Relaxed structures from a DFT study of interstitial H in amorphous In-Ga-Zn oxide (In:Ga:Zn = 2:2:1)

They can include metastable forms and reference structures, such as a clean host or a free molecule. Learned potentials proposed many of the starting structures, and made any amorphous part.

A periodic cell (Ga28HIn28O98Zn14, charge -1), relaxed in r2SCAN:
169
Lattice="12.855 0 0 0 12.855 0 0 0 12.855" pbc="T T T"
Ga 9.95 2.861 0
Ga 12.422 6.567 0.136
O 5.448 3.747 0.215
O 10.846 7.551 0.333
Zn 7.872 9.679 0.278
O 1.166 7.392 0.372
O 9.614 4.686 0.478
O 8.332 2.232 0.622
O 8.138 11.636 0.747
In 7.449 4.621 0.827
Ga 0.966 3.851 0.958
O 3.603 1.081 1.114
O 11.442 2.723 1.075
O 3.273 9.134 1.138
O 5.804 9.958 1.071
O 0.899 10.229 1.23
O 12.615 0.143 1.361
H 4.578 6.131 1.444
O 10.956 10.662 1.419
In 6.085 11.945 1.357
Ga 1.778 0.661 1.517
In 5.271 2.212 1.584
O 12.698 5.262 1.568
O 2.541 4.597 1.769
Ga 1.431 8.55 1.834
Zn 10.871 4.682 2.006
O 8.499 8.983 1.98
O 1.264 2.398 2.072
Ga 12.651 11.303 2.15
O 7.541 6.21 2.171
In 10.626 8.44 2.223
Ga 11.499 1.312 2.283
O 6.547 0.784 2.488
Ga 4.432 9.699 2.513
O 9.822 0.525 2.553
O 6.922 3.549 2.628
In 9.264 11.317 2.633
In 8.347 1.968 2.833
Ga 7.199 7.935 2.783
Zn 4.336 6.635 2.999
O 12.643 8.56 3.002
O 4.735 11.549 3.031
Zn 1.221 5.77 3.076
O 10.469 6.479 3.171
O 2.263 7.423 3.2
O 5.437 8.278 3.162
O 1.881 12.728 3.162
Ga 2.586 3.207 3.272
O 9.712 3.637 3.325
O 4.334 2.671 3.425
In 8.635 5.474 3.845
O 10.105 9.763 3.879
O 3.047 9.915 3.921
O 7.662 11.463 3.95
O 12.262 11.686 3.888
O 11.919 1.768 4.03
Ga 3.073 11.778 4.197
In 6.028 0 4.39
O 2.417 4.743 4.382
In 5.911 3.659 4.496
O 12.721 5.128 4.49
O 7.827 7.457 4.536
O 5.157 5.737 4.571
O 7.286 1.761 4.844
Ga 11.427 6.379 4.817
Ga 2.174 8.525 4.753
In 12.01 9.857 4.801
In 0.511 0.482 4.856
O 1.754 2.356 4.905
In 10.96 3.29 5.077
Zn 9.284 8.512 5.182
O 4.159 0.069 5.366
O 7.459 4.788 5.493
O 10.147 5.25 5.58
O 1.796 11.862 5.606
Ga 1.084 4.082 5.666
O 11.17 7.971 5.661
Ga 8.117 11.334 5.736
O 3.382 7.629 5.797
O 0.82 9.085 5.884
Zn 3.34 1.812 5.965
In 3.653 5.488 6.01
O 9.371 12.718 6
O 4.869 3.073 6.248
In 6.547 6.724 6.17
Ga 8.363 1.423 6.3
O 6.537 12.052 6.351
O 9.456 2.889 6.495
O 8.555 9.748 6.462
O 12.434 3.415 6.606
O 11.321 10.441 6.817
Ga 8.788 4.736 6.921
Zn 4.74 11.733 6.936
O 12.734 0.223 7.045
O 2.046 4.851 7.063
O 5.792 8.435 7.218
O 8.341 6.623 7.326
Ga 12.284 8.395 7.342
Ga 3.936 8.558 7.282
In 1.253 11.145 7.401
O 5.15 5.486 7.548
O 12.766 6.638 7.506
O 3.491 10.334 7.523
O 2.247 1.836 7.62
In 10.789 12.545 7.555
Ga 5.755 3.723 7.757
Ga 9.773 9.762 7.833
Zn 11.918 4.959 7.937
O 8.033 1.138 8.061
In 0.18 2.076 8.233
O 7.542 3.932 8.195
Zn 1.606 6.329 8.327
O 10.63 8.234 8.392
O 10.04 4.966 8.502
O 0.431 9.566 8.501
O 3.181 7.514 8.557
O 10.783 1.511 8.702
Ga 9.515 6.791 8.723
O 4.803 12.487 8.808
Ga 6.454 8.579 8.979
O 9.877 11.253 8.958
In 3.497 1.324 9.066
O 5.292 2.483 9.096
In 9.045 2.733 9.127
O 8.139 9.264 9.138
O 0.127 3.979 9.203
O 2.036 12.012 9.211
In 6.592 0.52 9.31
O 6.383 6.873 9.623
In 4.368 6.365 9.769
In 3.644 10.759 9.77
O 5.13 9.366 10.017
Ga 8.617 10.675 10.198
O 0.179 1.541 10.305
O 1.748 6.143 10.266
Ga 0.292 9.732 10.327
Zn 11.189 1.429 10.635
O 7.483 1.956 10.65
O 9.463 6.896 10.629
Ga 0.682 4.72 10.745
O 7.472 11.98 10.655
O 4.319 4.588 10.786
O 3.157 1.124 11.021
O 10.116 3.149 11.01
In 6.055 3.488 10.985
O 12.222 8.347 10.999
O 2.045 9.58 10.991
O 12.523 11.347 11.035
In 1.216 12.842 10.966
Zn 7.434 6.782 11.227
Zn 10.094 5.136 11.385
Zn 2.036 7.646 11.452
Ga 10.498 8.245 11.463
O 7.5 4.911 11.604
O 12.036 5.417 11.63
O 9.626 9.926 11.63
O 3.96 7.151 11.802
O 10.134 0.442 11.925
O 4.117 11.183 11.86
O 6.995 8.392 12.081
In 7.985 0.521 12.222
O 1.68 4.055 12.159
In 4.978 8.994 12.206
Ga 3.942 0.168 12.364
In 10.976 11.484 12.384
O 5.818 0.559 12.69
In 3.673 5.119 12.79
Zn 2.363 10.495 12.808
O 1.979 12.448 12.83

A periodic cell (Ga28HIn28O98Zn14, charge -1), relaxed in HSE06:
169
Lattice="12.855 0 0 0 12.855 0 0 0 12.855" pbc="T T T"
Ga 9.925 2.846 0
O 5.452 3.717 0.227
Ga 12.413 6.555 0.155
O 10.849 7.556 0.327
Zn 7.84 9.667 0.304
O 1.139 7.404 0.381
O 9.601 4.668 0.475
O 8.324 2.199 0.627
In 7.442 4.609 0.843
O 8.123 11.628 0.762
Ga 1.022 3.886 0.964
O 5.779 9.972 1.046
O 3.612 1.06 1.116
O 11.396 2.704 1.091
O 3.248 9.153 1.151
O 0.89 10.247 1.24
O 12.638 0.17 1.41
H 4.623 6.126 1.412
O 10.942 10.693 1.397
In 6.08 11.945 1.369
Ga 1.781 0.665 1.53
In 5.263 2.198 1.595
O 12.7 5.245 1.568
O 2.571 4.636 1.778
Ga 1.416 8.567 1.833
Zn 10.871 4.635 2.001
O 8.49 8.941 1.979
O 1.305 2.426 2.06
Ga 12.624 11.311 2.138
O 7.541 6.177 2.193
In 10.612 8.425 2.219
Ga 11.485 1.312 2.305
O 6.534 0.781 2.494
Ga 4.426 9.698 2.505
O 9.817 0.523 2.587
O 6.925 3.531 2.633
In 9.264 11.326 2.626
In 8.338 1.958 2.838
Ga 7.198 7.9 2.796
Zn 4.33 6.625 2.993
O 12.617 8.568 2.979
O 4.752 11.536 3.037
Zn 1.217 5.782 3.095
O 5.434 8.267 3.125
O 10.461 6.468 3.171
O 2.245 7.443 3.203
O 1.912 12.765 3.188
Ga 2.593 3.213 3.288
O 9.712 3.621 3.343
O 4.34 2.692 3.419
O 10.106 9.765 3.85
In 8.646 5.455 3.854
O 3.058 9.927 3.932
O 7.681 11.472 3.949
O 12.289 11.67 3.89
O 11.928 1.767 4.047
Ga 3.082 11.783 4.206
O 2.418 4.747 4.385
In 6.037 12.844 4.392
In 5.913 3.659 4.498
O 12.731 5.143 4.505
O 7.825 7.439 4.544
O 5.152 5.723 4.564
O 7.297 1.741 4.836
Ga 11.417 6.37 4.813
Ga 2.177 8.541 4.752
In 12.001 9.848 4.785
In 0.522 0.478 4.85
O 1.763 2.364 4.916
In 10.959 3.274 5.095
Zn 9.28 8.519 5.162
O 4.17 0.064 5.362
O 7.468 4.778 5.488
O 10.153 5.233 5.577
O 11.167 7.965 5.644
O 1.801 11.874 5.621
Ga 1.091 4.085 5.669
Ga 8.12 11.336 5.734
O 3.378 7.644 5.797
O 0.805 9.08 5.859
Zn 3.349 1.811 5.975
In 3.654 5.519 6.004
O 9.363 12.716 6.032
In 6.562 6.702 6.182
Ga 8.355 1.419 6.302
O 4.916 3.027 6.251
O 6.536 12.035 6.334
O 8.564 9.751 6.448
O 9.454 2.879 6.491
O 12.444 3.412 6.61
O 11.315 10.439 6.795
Ga 8.8 4.726 6.926
Zn 4.742 11.75 6.946
O 2.063 4.858 7.05
O 12.729 0.23 7.05
O 5.801 8.42 7.209
O 8.343 6.602 7.334
Ga 12.287 8.4 7.323
Ga 3.952 8.561 7.28
In 1.256 11.162 7.406
O 5.179 5.477 7.491
O 12.771 6.651 7.519
O 3.506 10.332 7.53
O 2.259 1.827 7.642
In 10.797 12.539 7.553
Ga 5.777 3.726 7.746
Ga 9.779 9.761 7.813
Zn 11.941 4.955 7.946
O 7.976 1.162 8.054
In 0.191 2.075 8.234
O 7.56 3.933 8.203
Zn 1.615 6.331 8.323
O 10.627 8.233 8.368
O 10.062 4.971 8.493
O 3.21 7.488 8.535
O 0.419 9.588 8.479
O 10.749 1.498 8.7
Ga 9.536 6.783 8.711
O 4.795 12.527 8.812
O 9.878 11.245 8.94
Ga 6.447 8.582 8.97
In 3.521 1.379 9.085
O 5.291 2.534 9.12
In 9.024 2.709 9.13
O 8.126 9.271 9.12
O 0.159 3.974 9.211
O 2.019 11.984 9.221
In 6.586 0.522 9.332
O 6.353 6.884 9.625
In 4.349 6.4 9.82
In 3.636 10.771 9.764
O 5.121 9.384 9.995
Ga 8.617 10.668 10.178
O 0.16 1.506 10.279
O 1.757 6.16 10.266
Ga 0.29 9.745 10.307
Zn 11.171 1.416 10.626
O 9.47 6.886 10.619
O 7.49 11.984 10.641
O 7.461 1.952 10.662
Ga 0.702 4.735 10.748
O 4.341 4.629 10.826
O 3.152 1.112 11.015
O 10.092 3.134 11.011
In 6.057 3.503 11.001
O 12.21 8.369 10.974
O 2.031 9.584 10.982
O 12.524 11.348 11.041
In 1.218 12.84 10.96
Zn 7.435 6.793 11.211
Zn 10.111 5.125 11.389
Zn 2.017 7.658 11.473
Ga 10.499 8.237 11.453
O 7.467 4.928 11.639
O 12.049 5.421 11.631
O 9.624 9.916 11.606
O 3.95 7.191 11.82
O 4.094 11.182 11.842
O 10.118 0.414 11.916
O 6.986 8.415 12.052
In 7.975 0.504 12.225
O 1.705 4.084 12.162
In 4.981 9.021 12.178
In 10.954 11.456 12.348
Ga 3.935 0.161 12.362
O 5.815 0.52 12.688
In 3.711 5.136 12.814
Zn 2.343 10.502 12.804
O 1.966 12.466 12.826

A periodic cell (Ga28In28O98Zn14), relaxed in r2SCAN:
168
Lattice="12.855 0 0 0 12.855 0 0 0 12.855" pbc="T T T"
O 1.979 12.455 0.028
O 5.494 3.745 0.086
Ga 12.416 6.581 0.138
O 1.134 7.444 0.327
O 10.827 7.538 0.321
Zn 7.853 9.659 0.291
O 9.655 4.666 0.484
O 8.316 2.229 0.609
In 7.505 4.542 0.772
O 8.123 11.609 0.758
O 3.632 1.082 1.112
Ga 1.447 4.238 1.108
O 3.237 9.089 1.074
O 5.782 9.94 1.096
O 11.363 2.714 1.165
O 0.927 10.268 1.315
O 10.953 10.715 1.397
In 6.065 11.928 1.385
O 12.71 0.258 1.481
Ga 1.805 0.755 1.542
In 5.267 2.252 1.55
O 3.111 5.144 1.552
O 12.834 5.305 1.638
Ga 1.371 8.545 1.822
Zn 10.945 4.586 2.003
O 8.426 8.887 1.979
O 1.527 2.655 2.055
O 7.503 6.116 2.125
Ga 12.617 11.357 2.121
In 10.549 8.374 2.22
Ga 11.464 1.326 2.356
O 6.512 0.78 2.489
Ga 4.381 9.617 2.474
O 9.811 0.51 2.605
O 6.869 3.51 2.588
In 9.245 11.317 2.626
Ga 7.074 7.82 2.697
In 8.317 1.946 2.827
Zn 3.991 6.395 2.929
O 5.243 7.989 2.867
O 12.571 8.47 2.968
O 4.721 11.491 3.057
O 10.439 6.408 3.171
O 2.16 7.421 3.22
O 1.975 0.099 3.257
Zn 0.935 5.934 3.301
O 4.341 2.606 3.447
O 9.675 3.594 3.358
Ga 2.577 2.984 3.551
In 8.587 5.425 3.818
O 10.071 9.747 3.838
O 3.003 9.903 3.874
O 7.638 11.463 3.942
O 12.278 11.662 3.884
O 11.952 1.8 4.08
Ga 3.066 11.777 4.188
O 2.283 4.7 4.259
In 5.998 12.851 4.39
In 5.891 3.618 4.494
O 5.056 5.645 4.473
O 7.72 7.441 4.483
O 12.606 5.129 4.621
Ga 2.153 8.541 4.762
In 11.971 9.824 4.777
In 0.481 0.434 4.903
O 7.255 1.759 4.854
Ga 11.29 6.377 4.88
O 1.723 2.322 5.091
In 10.903 3.27 5.131
Zn 9.177 8.523 5.12
O 4.145 0.04 5.406
O 7.393 4.782 5.493
O 10.043 5.22 5.593
O 1.771 11.789 5.588
Ga 1.006 4.077 5.722
O 11.077 7.982 5.671
Ga 8.113 11.346 5.722
O 3.379 7.619 5.763
O 0.763 9.025 5.865
In 3.62 5.46 5.95
O 9.38 12.723 5.969
Zn 3.343 1.73 6.111
In 6.512 6.713 6.151
Ga 8.333 1.396 6.301
O 4.802 3.081 6.252
O 8.534 9.754 6.442
O 6.545 12.073 6.36
O 9.401 2.88 6.55
O 12.38 3.399 6.671
O 11.306 10.447 6.789
Ga 8.717 4.732 6.942
Zn 4.755 11.7 6.95
O 2.03 4.87 7.029
O 12.748 0.198 7.07
O 5.76 8.43 7.194
O 8.313 6.623 7.305
Ga 12.272 8.379 7.345
Ga 3.901 8.556 7.255
In 1.241 11.163 7.427
O 5.128 5.491 7.504
O 12.736 6.619 7.538
O 3.469 10.326 7.515
In 10.781 12.536 7.547
O 2.243 1.825 7.72
Ga 5.705 3.703 7.756
Ga 9.773 9.756 7.801
Zn 11.887 4.945 8.01
O 8.084 1.081 8.067
O 7.487 3.916 8.234
In 0.178 2.062 8.286
Zn 1.58 6.303 8.362
O 10.614 8.229 8.386
O 9.997 4.952 8.513
O 3.141 7.521 8.535
O 0.418 9.564 8.494
O 10.818 1.491 8.708
Ga 9.484 6.794 8.71
O 4.816 12.422 8.831
Ga 6.467 8.607 8.936
O 5.33 2.378 9.048
O 9.895 11.237 8.954
In 3.519 1.257 9.122
In 9.08 2.712 9.092
O 8.146 9.272 9.1
O 0.154 3.981 9.244
O 2.038 12.008 9.243
In 6.615 0.474 9.285
In 4.469 6.412 9.614
O 6.476 6.89 9.558
In 3.632 10.723 9.77
O 5.117 9.321 9.993
Ga 8.62 10.664 10.176
O 1.778 6.106 10.296
Ga 0.299 9.702 10.325
O 0.179 1.534 10.355
O 4.469 4.557 10.49
O 7.545 1.909 10.621
O 9.47 6.883 10.616
Zn 11.186 1.411 10.655
O 7.467 11.946 10.66
Ga 0.697 4.7 10.804
In 6.2 3.486 10.859
O 10.131 3.128 11.009
O 12.214 8.32 10.981
O 2.051 9.552 10.99
In 1.218 12.834 11.012
O 3.149 1.126 11.069
O 12.544 11.314 11.063
Zn 7.452 6.793 11.213
Zn 10.086 5.116 11.386
Ga 10.493 8.224 11.442
Zn 2.09 7.622 11.454
O 7.593 4.913 11.554
O 9.601 9.893 11.616
O 12.051 5.367 11.691
O 4.05 7.103 11.729
O 10.128 0.43 11.949
O 4.104 11.158 11.861
O 6.977 8.379 12.085
In 7.972 0.494 12.223
O 1.813 4.098 12.194
In 4.973 8.999 12.197
In 10.929 11.436 12.325
Ga 3.952 0.143 12.377
In 3.783 5.056 12.407
O 5.826 0.525 12.691
Zn 2.337 10.494 12.813
Ga 9.96 2.828 12.852

A periodic cell (Ga28HIn28O98Zn14, charge +1), relaxed in r2SCAN:
169
Lattice="12.855 0 0 0 12.855 0 0 0 12.855" pbc="T T T"
Ga 10.003 2.866 0.041
O 5.414 3.698 0.165
Zn 7.819 9.745 0.334
O 1.144 7.39 0.42
O 10.747 7.583 0.35
O 9.679 4.675 0.529
O 8.374 2.271 0.659
Ga 0.422 3.52 0.792
O 8.069 11.673 0.807
O 11.624 2.53 0.914
In 7.471 4.549 0.861
O 3.267 9.11 1.088
O 5.763 9.993 1.097
O 0.878 10.237 1.077
O 3.706 0.775 1.203
O 10.841 10.667 1.423
In 5.991 11.994 1.398
O 12.669 12.829 1.445
Ga 1.759 0.504 1.467
O 12.736 5.111 1.55
In 5.218 2.189 1.584
O 3.275 5.486 1.595
O 1.453 2.367 1.818
Ga 1.44 8.633 1.827
Zn 10.873 5 2.042
O 8.415 8.969 2.018
O 7.496 6.172 2.195
In 10.545 8.51 2.245
Ga 12.558 11.019 2.22
Ga 11.545 1.173 2.305
O 6.536 0.792 2.52
Zn 1.48 5.7 2.454
Ga 4.381 9.689 2.504
O 9.825 0.558 2.565
O 6.825 3.527 2.641
In 9.187 11.369 2.671
Ga 7.132 7.9 2.796
In 8.328 1.999 2.871
Zn 4.195 6.575 2.852
O 12.556 9.013 2.949
O 5.315 8.132 3.012
O 4.74 11.49 3.148
O 10.47 6.584 3.225
O 2.022 7.457 3.224
O 2.056 0.291 3.313
O 9.708 3.698 3.264
Ga 2.436 2.442 3.407
O 4.267 2.489 3.453
O 2.827 9.989 3.736
O 2.169 4.382 3.851
In 8.586 5.476 3.883
O 10.038 9.818 3.928
O 12.282 11.719 3.909
O 12.023 1.822 3.965
H 3.114 4.669 3.979
O 7.633 11.485 4.03
Ga 3.065 11.823 4.23
O 4.594 5.409 4.407
In 6.026 0.032 4.45
In 5.789 3.629 4.508
O 12.555 4.996 4.535
O 7.745 7.484 4.574
Ga 2.088 8.6 4.72
O 7.31 1.776 4.853
Ga 11.418 6.376 4.89
In 11.926 9.939 4.91
In 0.423 0.436 4.983
In 10.989 3.345 5
O 1.705 2.256 5.127
Zn 9.247 8.527 5.195
O 4.154 0.045 5.446
Ga 1.019 4.056 5.543
O 7.325 4.859 5.501
O 10.047 5.294 5.554
O 1.761 11.804 5.614
O 3.501 7.874 5.654
O 11.167 7.987 5.701
Ga 8.129 11.352 5.802
O 0.781 9.083 5.934
O 9.408 12.733 6.005
Zn 3.369 1.774 6.139
In 3.687 5.834 6.226
Ga 8.4 1.441 6.297
O 4.976 2.894 6.307
O 9.48 2.921 6.42
In 6.686 6.787 6.363
O 6.571 12.102 6.446
O 8.598 9.763 6.521
O 12.429 3.366 6.628
O 2.049 4.874 6.803
Ga 8.807 4.716 6.917
O 11.36 10.52 6.897
Zn 4.763 11.761 6.998
O 12.747 0.219 7.118
O 5.812 8.474 7.277
Ga 3.949 8.619 7.282
O 8.466 6.63 7.364
Ga 12.338 8.324 7.374
In 1.199 11.106 7.435
O 5.3 5.461 7.5
O 12.761 6.562 7.528
O 3.483 10.351 7.572
In 10.768 12.61 7.613
Ga 5.841 3.675 7.725
O 2.287 1.87 7.755
Zn 11.907 4.862 7.912
Ga 9.831 9.783 7.883
O 8.137 1.159 8.076
O 7.602 3.942 8.202
O 3.256 7.179 8.226
In 0.225 2.104 8.268
Zn 1.539 6.062 8.405
O 10.079 4.931 8.538
O 10.691 8.252 8.46
O 0.455 9.476 8.562
O 10.839 1.577 8.738
Ga 9.617 6.771 8.766
O 4.826 12.505 8.87
Ga 6.492 8.624 9.044
O 9.895 11.29 8.997
O 5.406 2.467 9.114
O 0.378 4.099 9.138
In 3.591 1.394 9.153
In 9.092 2.766 9.179
O 8.166 9.303 9.185
O 2.013 11.98 9.223
In 6.664 0.529 9.286
O 6.456 6.879 9.601
In 4.439 6.421 9.752
In 3.654 10.788 9.768
O 5.007 9.237 9.972
Ga 8.624 10.736 10.221
O 0.187 1.633 10.367
O 1.841 6.139 10.372
Ga 0.311 9.658 10.382
O 4.354 4.542 10.619
Zn 11.192 1.433 10.674
O 7.571 1.971 10.663
O 9.454 6.903 10.655
O 7.453 12.004 10.68
Ga 0.715 4.713 10.803
In 1.196 0.008 10.917
In 6.126 3.481 10.98
O 2.07 9.499 10.991
O 12.539 11.302 11.02
O 3.158 1.17 11.077
O 10.17 3.182 11.059
O 12.16 8.319 11.159
Zn 7.422 6.804 11.268
Zn 10.081 5.157 11.443
Ga 10.343 8.321 11.499
O 12.044 5.441 11.605
Zn 2.208 7.626 11.599
O 7.52 4.937 11.661
O 9.62 10.014 11.659
O 4.105 7.108 11.799
O 4.156 11.161 11.827
O 10.149 0.451 11.968
O 7.03 8.489 12.019
In 5.001 9.022 12.204
Ga 3.989 0.143 12.328
In 7.991 0.532 12.261
O 1.579 3.961 12.268
In 11.047 11.514 12.415
In 3.602 4.961 12.531
Ga 12.396 6.916 12.617
O 5.848 0.592 12.667
Zn 2.382 10.488 12.742
O 1.981 12.421 12.746

A periodic cell (Ga28HIn28O98Zn14, charge +1), relaxed in HSE06:
169
Lattice="12.855 0 0 0 12.855 0 0 0 12.855" pbc="T T T"
Ga 10 2.859 0.038
O 5.388 3.664 0.18
O 10.738 7.623 0.322
O 1.108 7.426 0.42
Zn 7.796 9.735 0.36
O 9.676 4.663 0.525
O 8.379 2.258 0.662
Ga 0.428 3.504 0.804
O 8.071 11.673 0.816
O 11.622 2.52 0.906
In 7.474 4.531 0.88
O 3.269 9.111 1.095
O 5.755 10.003 1.079
O 3.705 0.765 1.199
O 0.932 10.281 1.152
O 10.843 10.69 1.403
In 6.002 11.99 1.408
Ga 1.76 0.492 1.474
O 12.679 12.843 1.479
In 5.21 2.168 1.597
O 12.75 5.057 1.602
O 3.264 5.513 1.583
O 1.466 2.354 1.82
Ga 1.439 8.644 1.836
Zn 10.878 4.99 2.036
O 8.415 8.928 2.013
O 7.494 6.138 2.218
In 10.539 8.508 2.233
Ga 12.544 11.034 2.225
Ga 11.548 1.186 2.314
O 6.532 0.788 2.524
Zn 1.48 5.705 2.47
Ga 4.389 9.684 2.499
O 9.829 0.569 2.578
O 6.823 3.508 2.64
In 9.204 11.389 2.664
Ga 7.139 7.869 2.804
In 8.325 1.994 2.876
Zn 4.209 6.563 2.854
O 12.524 9.017 2.928
O 5.327 8.125 2.992
O 4.757 11.482 3.139
O 10.468 6.582 3.213
O 1.998 7.475 3.232
O 2.068 0.283 3.319
O 9.708 3.689 3.272
Ga 2.436 2.44 3.411
O 4.263 2.5 3.447
O 2.871 9.984 3.771
O 2.169 4.377 3.861
In 8.594 5.458 3.89
O 10.038 9.823 3.901
O 12.291 11.708 3.926
O 12.023 1.815 3.982
H 3.111 4.664 3.99
O 7.661 11.499 4.02
Ga 3.078 11.822 4.233
In 6.04 0.016 4.448
O 4.577 5.388 4.403
In 5.788 3.627 4.505
O 12.55 4.99 4.569
O 7.748 7.468 4.579
Ga 2.099 8.602 4.73
O 7.319 1.758 4.845
Ga 11.408 6.372 4.873
In 11.919 9.926 4.895
In 0.431 0.427 4.981
In 11.001 3.344 5.005
O 1.711 2.252 5.129
Zn 9.245 8.537 5.171
O 4.171 0.04 5.434
O 7.328 4.851 5.49
O 10.044 5.291 5.544
Ga 1.026 4.05 5.554
O 1.776 11.817 5.626
O 3.483 7.851 5.682
O 11.171 7.98 5.686
Ga 8.135 11.353 5.795
O 0.774 9.086 5.917
O 9.401 12.732 6.036
Zn 3.379 1.766 6.138
In 3.697 5.821 6.224
Ga 8.402 1.444 6.294
O 4.993 2.892 6.306
O 9.486 2.919 6.401
In 6.705 6.776 6.368
O 6.569 12.077 6.418
O 8.601 9.762 6.503
O 12.442 3.357 6.638
O 2.052 4.889 6.801
Ga 8.823 4.708 6.915
O 11.349 10.507 6.875
Zn 4.768 11.767 6.999
O 12.746 0.22 7.113
O 5.821 8.455 7.273
Ga 3.965 8.607 7.292
O 8.466 6.61 7.371
Ga 12.331 8.335 7.362
In 1.218 11.104 7.429
O 5.32 5.46 7.461
O 12.766 6.583 7.564
O 3.504 10.341 7.577
In 10.783 12.598 7.604
Ga 5.863 3.684 7.714
O 2.298 1.849 7.764
Zn 11.938 4.862 7.924
Ga 9.827 9.782 7.863
O 8.074 1.197 8.063
O 7.62 3.947 8.199
In 0.235 2.097 8.264
O 3.285 7.176 8.252
Zn 1.555 6.096 8.41
O 10.678 8.252 8.44
O 10.1 4.933 8.523
O 0.439 9.499 8.545
O 10.8 1.56 8.729
Ga 9.634 6.759 8.753
O 4.818 12.543 8.863
Ga 6.485 8.622 9.039
O 9.89 11.288 8.97
O 5.403 2.515 9.127
In 3.608 1.446 9.164
In 9.075 2.753 9.178
O 0.381 4.08 9.164
O 8.148 9.319 9.171
O 1.996 11.931 9.233
In 6.649 0.55 9.301
O 6.429 6.885 9.609
In 4.427 6.434 9.797
In 3.665 10.805 9.762
O 5.015 9.265 9.968
Ga 8.615 10.752 10.192
O 0.173 1.581 10.328
O 1.84 6.152 10.387
Ga 0.312 9.681 10.363
O 9.453 6.895 10.641
Zn 11.178 1.43 10.656
O 7.547 1.98 10.673
O 4.353 4.562 10.655
O 7.465 12.03 10.661
Ga 0.722 4.728 10.812
In 1.203 12.849 10.908
In 6.113 3.49 11.006
O 2.052 9.5 10.999
O 12.536 11.303 11.04
O 3.162 1.146 11.062
O 10.154 3.179 11.056
O 12.127 8.351 11.122
Zn 7.415 6.805 11.262
Zn 10.113 5.158 11.451
Ga 10.308 8.336 11.471
O 12.06 5.473 11.614
Zn 2.217 7.638 11.625
O 9.607 10.029 11.626
O 7.467 4.947 11.706
O 4.107 7.131 11.812
O 4.144 11.16 11.815
O 10.134 0.444 11.957
O 7.026 8.495 12.014
In 5.009 9.035 12.19
Ga 3.985 0.134 12.33
In 7.982 0.53 12.263
O 1.573 3.957 12.273
In 11.015 11.509 12.391
Ga 12.384 7 12.549
In 3.595 4.938 12.552
O 5.848 0.56 12.674
Zn 2.377 10.491 12.744
O 1.974 12.432 12.739
